Relaxed crystal structures

ScGe3 (Cmcm), relaxed in r2SCAN+rVV10:
{"group": "Cmcm", "cell": {"a": 3.859, "b": 19.819, "c": 3.823}, "sites": [["Sc", "4c", 0, 0.081, 0.25], ["Ge", "4c", 0, 0.4584, 0.25], ["Ge", "4c", 0, 0.6865, 0.25], ["Ge", "4c", 0, 0.8124, 0.25]]}

Pd7Ag2 (P-31m), relaxed in r2SCAN+rVV10:
{"group": "P-31m", "cell": {"a": 4.803, "c": 6.847}, "sites": [["Pd", "1a", 0, 0, 0], ["Pd", "6k", 0.3314, 0, 0.3352], ["Ag", "2c", "1/3", "2/3", 0]]}

Ta4Ru (I4/m), relaxed in r2SCAN+rVV10:
{"group": "I4/m", "cell": {"a": 7.27, "c": 3.19}, "sites": [["Ta", "8h", 0.2056, 0.4041, 0], ["Ru", "2a", 0, 0, 0]]}

ZrGe2 (Cmcm), relaxed in r2SCAN+rVV10:
{"group": "Cmcm", "cell": {"a": 3.802, "b": 15.175, "c": 3.762}, "sites": [["Zr", "4c", 0, 0.1061, 0.25], ["Ge", "4c", 0, 0.4424, 0.25], ["Ge", "4c", 0, 0.7499, 0.25]]}
